Relaxed structures: Fm-3m SrF2(111) on I4/mcm TlInSe2(100)

4 cells of SrF2(111) on 1 of TlInSe2(100), with [1-21] along [001]; the film is strained by −1.2% and −2.9% in the plane and +2.0% along its normal. The learned potential PET-MAD placed the film on the substrate, for up to three pairs of terminations. DFT then relaxed up to 6 Å on each side of the interface, with the rest of the substrate held and the rest of the film rigid, and the same atoms of each slab alone.

The interface (48 F, 12 In, 24 Se, 24 Sr and 12 Tl atoms), relaxed in r2SCAN+rVV10:
120
Lattice="6.8662 0 0 0 8.0701 0 0 0 57.6" pbc="T T F"
Se 6.859 1.442 6.813
Se 3.423 6.632 6.812
In 1.712 0.009 8.111
In 5.144 8.065 8.107
Tl 5.144 4.011 8.296
Tl 1.711 4.059 8.298
Se 6.864 6.66 9.549
Se 3.433 1.412 9.55
Se 0 2.636 10.819
Se 3.433 5.432 10.819
Tl 1.716 0 12.212
Tl 5.15 0 12.212
In 1.716 4.035 12.212
In 5.15 4.035 12.212
Se 3.433 2.634 13.614
Se 0 5.436 13.614
Se 0 1.401 14.846
Se 3.433 6.669 14.846
In 1.716 0 16.247
In 5.15 0 16.247
Tl 1.716 4.035 16.247
Tl 5.15 4.035 16.247
Se 3.433 1.401 17.649
Se 0 6.669 17.649
Se 0 2.634 18.881
Se 3.433 5.436 18.881
Tl 1.716 0 20.283
Tl 5.15 0 20.283
In 1.716 4.035 20.283
In 5.15 4.035 20.283
Se 3.433 2.634 21.684
Se 0 5.436 21.684
Se 0 1.401 22.916
Se 3.433 6.669 22.916
In 1.716 0 24.318
In 5.15 0 24.318
Tl 1.716 4.035 24.318
Tl 5.15 4.035 24.318
Se 3.434 1.386 25.729
Se 0.002 6.684 25.729
Se 6.828 2.6 26.935
Se 3.395 5.467 26.936
Tl 5.05 0.146 28.294
Tl 1.617 7.922 28.295
In 1.695 3.996 28.351
In 5.129 4.071 28.352
Se 3.433 2.584 29.625
Se 0 5.482 29.626
F 4.781 0.934 32.043
F 1.348 7.115 32.045
F 1.26 2.988 32.1
F 4.694 5.061 32.1
Sr 3.587 3.014 32.911
Sr 0.154 5.035 32.911
Sr 0.17 0.998 32.985
Sr 3.603 7.051 32.985
F 2.482 1.004 33.836
F 5.873 3.016 33.814
F 2.44 5.032 33.814
F 5.915 7.045 33.836
F 3.579 3.02 35.442
F 0.146 5.028 35.441
F 0.152 1.001 35.457
F 3.585 7.047 35.457
Sr 2.452 1.004 36.336
Sr 5.875 3.021 36.323
Sr 2.442 5.028 36.323
Sr 5.885 7.045 36.336
F 4.745 0.998 37.195
F 1.312 3.015 37.195
F 4.745 5.033 37.195
F 1.312 7.05 37.195
F 2.437 0.999 38.85
F 5.87 3.017 38.85
F 2.437 5.035 38.85
F 5.87 7.052 38.85
Sr 4.736 0.999 39.722
Sr 1.303 3.017 39.722
Sr 4.736 5.034 39.722
Sr 1.303 7.052 39.722
F 0.168 0.998 40.594
F 3.601 3.015 40.594
F 0.168 5.033 40.594
F 3.601 7.05 40.594
F 4.726 0.999 42.249
F 1.293 3.017 42.249
F 4.726 5.035 42.249
F 1.293 7.052 42.249
Sr 0.159 0.999 43.121
Sr 3.592 3.017 43.121
Sr 0.159 5.034 43.121
Sr 3.592 7.052 43.121
F 2.457 0.998 43.993
F 5.89 3.015 43.993
F 2.457 5.033 43.993
F 5.89 7.05 43.993
F 0.148 0.999 45.648
F 3.581 3.017 45.648
F 0.148 5.035 45.648
F 3.581 7.052 45.648
Sr 2.447 0.999 46.523
Sr 5.88 3.017 46.523
Sr 2.447 5.034 46.523
Sr 5.88 7.052 46.523
F 4.746 0.998 47.401
F 1.313 3.016 47.401
F 4.746 5.034 47.401
F 1.313 7.051 47.401
F 2.437 0.998 49.023
F 5.87 3.015 49.023
F 2.437 5.033 49.023
F 5.87 7.05 49.023
Sr 4.734 0.997 49.904
Sr 1.301 3.014 49.904
Sr 4.734 5.032 49.904
Sr 1.301 7.049 49.904
F 0.163 0.997 50.771
F 3.596 3.015 50.771
F 0.163 5.032 50.771
F 3.596 7.05 50.771

The strained slab of Fm-3m SrF2(111) alone (48 F and 24 Sr atoms), relaxed in r2SCAN+rVV10:
72
Lattice="6.8662 0 0 0 8.0701 0 0 0 32" pbc="T T F"
F 4.736 0.999 6.65
F 1.303 3.016 6.65
F 4.736 5.034 6.65
F 1.303 7.051 6.65
Sr 0.163 0.997 7.517
Sr 3.596 3.015 7.517
Sr 0.163 5.032 7.517
Sr 3.596 7.05 7.517
F 2.461 0.996 8.4
F 5.894 3.014 8.4
F 2.461 5.031 8.4
F 5.894 7.049 8.4
F 0.149 0.997 10.021
F 3.582 3.015 10.021
F 0.149 5.032 10.021
F 3.582 7.05 10.021
Sr 2.447 0.997 10.899
Sr 5.88 3.014 10.899
Sr 2.447 5.032 10.899
Sr 5.88 7.05 10.899
F 4.746 0.997 11.774
F 1.312 3.014 11.774
F 4.746 5.032 11.774
F 1.312 7.049 11.774
F 2.437 0.998 13.428
F 5.871 3.016 13.428
F 2.437 5.034 13.428
F 5.871 7.051 13.428
Sr 4.737 0.998 14.301
Sr 1.304 3.016 14.301
Sr 4.737 5.033 14.301
Sr 1.304 7.051 14.301
F 0.168 0.997 15.173
F 3.601 3.014 15.173
F 0.168 5.032 15.173
F 3.601 7.049 15.173
F 4.726 0.998 16.828
F 1.293 3.016 16.828
F 4.726 5.034 16.828
F 1.293 7.051 16.828
Sr 0.159 0.998 17.7
Sr 3.592 3.016 17.7
Sr 0.159 5.033 17.7
Sr 3.592 7.051 17.7
F 2.457 0.997 18.572
F 5.89 3.014 18.572
F 2.457 5.032 18.572
F 5.89 7.049 18.572
F 0.149 0.998 20.227
F 3.582 3.016 20.227
F 0.149 5.034 20.227
F 3.582 7.051 20.227
Sr 2.447 0.998 21.102
Sr 5.88 3.016 21.102
Sr 2.447 5.033 21.102
Sr 5.88 7.051 21.102
F 4.747 0.997 21.98
F 1.314 3.015 21.98
F 4.747 5.032 21.98
F 1.314 7.05 21.98
F 2.438 0.997 23.602
F 5.871 3.014 23.602
F 2.438 5.032 23.602
F 5.871 7.049 23.602
Sr 4.734 0.996 24.483
Sr 1.301 3.013 24.483
Sr 4.734 5.031 24.483
Sr 1.301 7.048 24.483
F 0.163 0.996 25.35
F 3.596 3.014 25.35
F 0.163 5.031 25.35
F 3.596 7.049 25.35
